Relaxed point defects in TiB2 (P6/mmm)

Each is one defect in a periodic cell, named by the atoms that it adds and removes. Nearby atoms may have rearranged, and its site needn't be the most stable one. Unless it was free, the lattice is the bulk crystal's, which may come from another functional.

Cu in place of one Ti atom (B54CuTi26), relaxed in PBEsol:
81
Lattice="0 0 9.5538 -9.0522 0 3.1846 -4.5261 -7.8394 -3.1846" pbc="T T T"
B -6.035 -6.969 -1.575
B -4.526 -6.098 -1.575
Ti -9.06 -5.231 0
Ti -6.035 -5.227 0.002
Ti -3.019 -5.229 0
Ti -4.519 -2.609 0
Ti -1.503 -2.603 -0.002
Cu 0 0 0
B -12.07 -6.968 1.609
B -9.058 -6.969 1.593
B -6.038 -6.967 1.592
B -10.566 -6.098 1.596
B -7.549 -6.094 1.592
B -4.526 -6.094 1.592
B -10.561 -4.355 1.592
B -7.546 -4.351 1.592
B -4.526 -4.349 1.592
B -9.054 -3.479 1.589
B -6.038 -3.48 1.592
B -3.015 -3.48 1.593
B -6.038 -1.738 1.589
B -3.014 -1.738 1.596
B -4.526 -0.871 1.592
B -1.509 -0.871 1.609
Ti -9.052 -5.218 3.185
Ti -6.033 -5.229 3.185
Ti -3.018 -5.227 3.183
Ti -7.549 -2.603 3.187
Ti -4.534 -2.609 3.185
Ti -1.509 -2.613 3.186
Ti -6.046 0 3.182
Ti -3.014 0 3.184
Ti 0 0 3.212
B -12.067 -6.967 4.777
B -9.047 -6.969 4.776
B -6.034 -6.968 4.76
B -10.556 -6.094 4.777
B -7.538 -6.098 4.774
B -4.527 -6.098 4.76
B -10.558 -4.351 4.778
B -7.544 -4.355 4.777
B -4.528 -4.36 4.774
B -9.05 -3.479 4.78
B -6.035 -3.484 4.777
B -3.02 -3.489 4.776
B -9.052 -1.742 4.794
B -6.04 -1.741 4.78
B -3.023 -1.745 4.777
B -7.544 -0.871 4.794
B -4.531 -0.871 4.778
B -1.512 -0.873 4.777
Ti 0 0 6.342
Ti -9.045 -5.231 6.369
Ti -6.029 -5.236 6.367
Ti -3.023 -5.236 6.371
Ti -7.545 -2.611 6.369
Ti -4.526 -2.622 6.369
Ti -1.507 -2.611 6.369
Ti -6.035 0 6.371
Ti -3.017 0 6.367
B -12.07 -6.969 7.944
B -1.508 -0.871 7.944
B -9.052 -6.968 7.961
B -10.565 -6.102 7.958
B -7.54 -6.102 7.965
B -10.564 -4.36 7.961
B -7.541 -4.36 7.962
B -4.524 -4.36 7.965
B -9.052 -3.49 7.961
B -6.032 -3.489 7.962
B -3.018 -3.484 7.961
B -9.052 -1.745 7.961
B -6.03 -1.745 7.961
B -3.012 -1.741 7.958
B -7.541 -0.873 7.961
B -4.521 -0.871 7.961
Ti -7.544 -2.613 9.552
Ti -6.038 0 9.554
Ti -3.006 0 9.556
B -9.053 -1.742 11.129
B -7.544 -0.871 11.129

Cu in place of one B atom (B53CuTi27), relaxed in PBEsol:
81
Lattice="0 0 9.5538 -9.0522 0 3.1846 -4.5261 -7.8394 -3.1846" pbc="T T T"
B -6.156 -7.039 -1.591
Cu -4.523 -6.096 -1.591
Ti -9.049 -5.222 0.001
Ti -6.078 -5.199 0.032
B -11.942 -7.039 1.593
B -9.031 -6.966 1.596
B -6.03 -6.968 1.589
B -10.528 -6.097 1.594
B -7.536 -6.097 1.596
B -4.523 -6.096 1.571
B -10.555 -4.352 1.593
B -7.543 -4.352 1.597
B -4.525 -4.354 1.589
B -9.049 -3.482 1.593
B -6.032 -3.479 1.595
B -3.018 -3.486 1.596
B -3.023 -1.756 1.596
B -6.034 -1.742 1.593
B -4.526 -0.871 1.593
B -1.522 -0.895 1.594
Ti -7.537 -7.836 3.186
Ti -4.523 -7.833 3.186
Ti -12.021 -5.197 3.217
Ti -9.044 -5.223 3.187
Ti -6.027 -5.227 3.186
Ti -3.019 -5.227 3.186
Ti -10.556 -2.613 3.186
Ti -7.539 -2.616 3.185
Ti -4.523 -2.615 3.186
Ti -9.05 -0.051 3.154
Ti -6.02 -0.008 3.183
Ti -3.026 -0.008 3.189
B -12.066 -6.965 4.773
B -9.049 -6.964 4.778
B -6.032 -6.965 4.783
B -10.555 -6.097 4.78
B -7.543 -6.097 4.776
B -4.523 -6.096 4.8
B -10.556 -4.352 4.781
B -7.543 -4.352 4.774
B -4.521 -4.354 4.783
B -9.049 -3.483 4.778
B -6.028 -3.486 4.775
B -3.014 -3.479 4.776
B -6.023 -1.756 4.775
B -9.049 -1.743 4.778
B -3.012 -1.742 4.778
B -7.524 -0.895 4.777
B -4.52 -0.871 4.778
B -1.508 -0.871 4.78
Ti -6.077 -5.198 6.339
Ti -10.561 -7.836 6.37
Ti -9.054 -5.223 6.369
Ti -10.559 -2.616 6.372
Ti -7.543 -2.613 6.37
Ti -4.521 -2.596 6.368
Ti -9.048 -0.051 6.402
Ti -6.017 -0.004 6.373
B -12.068 -6.968 7.967
B -9.067 -6.966 7.96
B -10.562 -6.097 7.96
B -7.571 -6.097 7.961
B -10.556 -4.352 7.959
B -7.543 -4.352 7.963
B -4.523 -4.209 7.963
B -9.05 -3.482 7.963
B -6.046 -3.456 7.964
B -3 -3.456 7.961
B -9.049 -1.743 7.966
B -6.041 -1.725 7.966
B -3.005 -1.725 7.96
B -7.541 -0.864 7.966
B -4.523 -0.866 7.963
B -1.505 -0.864 7.96
Ti -12.02 -5.199 9.524
Ti -10.554 -2.608 9.554
Ti -7.544 -2.608 9.556
Ti -4.525 -2.596 9.558
Ti -3.029 -0.004 9.552
B -9.049 -1.743 11.144
B -7.538 -0.871 11.145
